Relaxed point defects in Ba2SnHfO6 (P4/mmm)

Each is one defect in a periodic cell, named by the atoms that it adds and removes. Nearby atoms may have rearranged, and its site needn't be the most stable one. Unless it was free, the lattice is the bulk crystal's, which may come from another functional.

Sn in place of one Ba atom (Ba19Hf10O60Sn11, charge +2), loosely relaxed in r2SCAN:
100
Lattice="-4.1606 -8.3212 0 -8.3212 4.1606 0 4.1606 0 -16.5726" pbc="T T T"
O 0.005 -4.18 -16.567
Ba 2.088 -2.08 -16.564
O -4.151 -6.228 -14.456
O 0.007 -6.246 -14.487
Sn -8.299 -4.168 -14.501
O -6.233 -4.175 -14.531
Sn -4.169 -4.155 -14.523
O -2.094 -4.162 -14.466
Sn -0.001 -4.162 -14.511
O -4.158 -2.089 -14.539
O -0.007 -2.076 -14.512
O -6.24 -0.009 -14.486
Sn -4.167 -0.019 -14.506
O -2.082 0.013 -14.506
Sn 0.012 0.008 -14.518
O 2.101 -0.001 -14.471
O -4.162 2.066 -14.466
Ba -2.035 -6.266 -12.506
Ba -2.028 -2.075 -12.507
Ba 2.081 -2.084 -12.477
Ba -6.268 -2.04 -12.474
O -0.02 -0.013 -12.454
Ba -2.11 2.027 -12.518
O -8.213 -4.141 -12.411
O -4.271 -4.058 -12.414
O 0.004 -4.149 -12.446
O -4.149 -0.106 -12.412
O -4.248 -6.221 -10.418
Hf -4.064 -4.252 -10.447
O -2.107 -4.093 -10.425
O -8.406 -2.061 -10.395
O 0 -2.072 -10.358
O -2.106 -0.074 -10.357
Hf -0.014 -0.036 -10.386
O 2.066 0.022 -10.422
O -6.244 0.091 -10.402
O -4.069 2.115 -10.421
Hf 0.05 -4.183 -10.348
Hf -8.375 -4.122 -10.326
Hf -4.184 0.064 -10.329
O -6.237 -3.921 -9.89
O -4.376 -2.079 -9.896
Ba -2.033 -6.263 -8.297
O -8.544 -4.227 -8.29
O -4.062 -4.246 -8.291
O -0.092 -4.122 -8.291
Sn -5.533 -2.768 -8.29
Ba -1.973 -2.066 -8.294
O 0.013 0.049 -8.292
O -4.152 0.228 -8.291
Ba -2.085 2.004 -8.288
Ba -6.279 2.073 -8.29
O -6.239 -3.922 -6.692
O -4.373 -2.077 -6.689
Hf -8.375 -4.122 -6.254
Hf -4.183 0.065 -6.253
O -4.243 -6.218 -6.166
O -10.416 -4.136 -6.162
O -2.106 -4.094 -6.157
O -8.41 -2.06 -6.189
O -0.003 -2.07 -6.224
O -2.106 -0.074 -6.225
Hf -8.268 -0.021 -6.236
Hf -0.014 -0.033 -6.197
O -6.242 0.093 -6.181
O -4.07 2.116 -6.156
Hf -4.066 -4.248 -6.136
O -8.216 -4.137 -4.167
O -4.269 -4.06 -4.169
O -4.151 -0.107 -4.169
Ba -6.264 -6.292 -4.069
Ba -10.359 -2.109 -4.071
Ba -2.03 -2.072 -4.075
Ba -6.266 -2.042 -4.113
O -8.316 0.006 -4.136
O -0.019 -0.01 -4.13
Ba -6.246 2.077 -4.108
O -4.154 -6.229 -2.113
O -10.386 -4.158 -2.111
Sn -8.304 -4.171 -2.078
O -6.234 -4.172 -2.055
Sn -4.17 -4.152 -2.061
O -2.096 -4.161 -2.117
O -8.315 -2.083 -2.083
Sn -8.323 0.002 -2.069
O -6.238 -0.014 -2.083
Sn -4.161 -0.018 -2.075
O -2.078 0.014 -2.083
Sn 0.01 0.005 -2.064
O -8.326 2.084 -2.079
O -4.166 2.063 -2.133
O -4.154 -2.086 -2.039
Ba -6.235 -6.245 0.001
O -12.476 -4.16 -0.004
O -8.314 -4.196 -0.015
Ba -10.398 -2.083 -0.005
Ba -6.243 -2.081 -0.005
O -8.338 0.009 -0.007
O -4.147 0.034 -0.001
Ba -6.238 2.075 -0.016

Sn in place of one Ba atom (Ba19Hf10O60Sn11, charge +1, atomic moments summing to 0.8 μB), loosely relaxed in r2SCAN:
100
Lattice="-4.1606 -8.3212 0 -8.3212 4.1606 0 4.1606 0 -16.5726" pbc="T T T"
O 0.006 -4.179 -16.566
Ba 2.087 -2.082 -16.569
O -4.154 -6.231 -14.466
O 0.005 -6.245 -14.49
Sn -8.303 -4.166 -14.502
O -6.234 -4.17 -14.531
Sn -4.167 -4.158 -14.52
O -2.091 -4.16 -14.476
Sn 0 -4.162 -14.505
O -4.158 -2.088 -14.539
O -0.008 -2.076 -14.513
O -6.238 -0.007 -14.488
Sn -4.163 -0.016 -14.504
O -2.079 0.011 -14.504
Sn 0.011 0.007 -14.513
O 2.097 0 -14.48
O -4.158 2.069 -14.472
Ba -2.047 -6.26 -12.483
Ba -6.263 -2.053 -12.452
Ba -2.038 -2.076 -12.48
Ba 2.081 -2.082 -12.459
O -0.015 -0.007 -12.452
Ba -2.101 2.041 -12.487
O -8.235 -4.149 -12.424
O -4.244 -4.081 -12.426
O -0.005 -4.147 -12.445
O -4.146 -0.087 -12.423
O -4.213 -6.224 -10.391
Hf -4.094 -4.221 -10.427
O -2.102 -4.108 -10.401
O -8.407 -2.067 -10.412
O -0.008 -2.072 -10.366
O -2.096 -0.042 -10.37
Hf -0.006 -0.026 -10.376
O 2.072 0.014 -10.409
O -6.244 0.093 -10.42
O -4.097 2.104 -10.42
Hf 0.044 -4.186 -10.339
Hf -8.344 -4.134 -10.332
Hf -4.183 0.031 -10.33
O -6.23 -3.999 -10.034
O -4.309 -2.086 -10.04
Ba -2.036 -6.258 -8.293
O -8.496 -4.217 -8.291
O -4.143 -4.165 -8.292
O -0.091 -4.108 -8.291
Sn -5.672 -2.637 -8.291
Ba -2.009 -2.069 -8.291
O 0.012 0.031 -8.291
O -4.14 0.177 -8.291
Ba -2.089 2.024 -8.292
Ba -6.259 2.062 -8.292
O -6.23 -4.001 -6.548
O -4.309 -2.085 -6.545
O -4.212 -6.222 -6.195
Hf -4.094 -4.219 -6.155
O -10.41 -4.146 -6.176
Hf -8.344 -4.132 -6.25
O -2.101 -4.107 -6.183
O -8.408 -2.066 -6.174
O -0.008 -2.071 -6.216
Hf -8.276 -0.024 -6.243
Hf -4.184 0.031 -6.249
O -2.097 -0.041 -6.213
Hf -0.006 -0.025 -6.206
O -6.244 0.095 -6.165
O -4.099 2.105 -6.162
O -8.238 -4.143 -4.157
O -4.242 -4.083 -4.156
O -4.149 -0.092 -4.157
Ba -6.262 -6.281 -4.098
Ba -10.369 -2.098 -4.099
Ba -6.263 -2.052 -4.132
Ba -2.036 -2.075 -4.102
O -8.323 0.007 -4.135
O -0.012 -0.002 -4.131
Ba -6.243 2.077 -4.124
O -4.157 -6.231 -2.103
O -10.389 -4.156 -2.102
Sn -8.307 -4.169 -2.08
O -6.234 -4.167 -2.057
Sn -4.166 -4.155 -2.062
O -2.092 -4.16 -2.106
O -8.317 -2.083 -2.077
Sn -8.321 0.002 -2.072
O -6.237 -0.012 -2.081
Sn -4.159 -0.014 -2.075
O -2.077 0.013 -2.083
Sn 0.008 0.004 -2.068
O -8.327 2.084 -2.078
O -4.163 2.067 -2.126
O -4.154 -2.086 -2.039
Ba -6.236 -6.244 -0.002
O -8.314 -4.194 -0.015
Ba -10.399 -2.081 -0.008
Ba -6.242 -2.081 -0.007
O -8.334 0.01 -0.006
O -4.149 0.031 -0.001
Ba -6.237 2.075 -0.014
O -8.317 4.16 -0.004
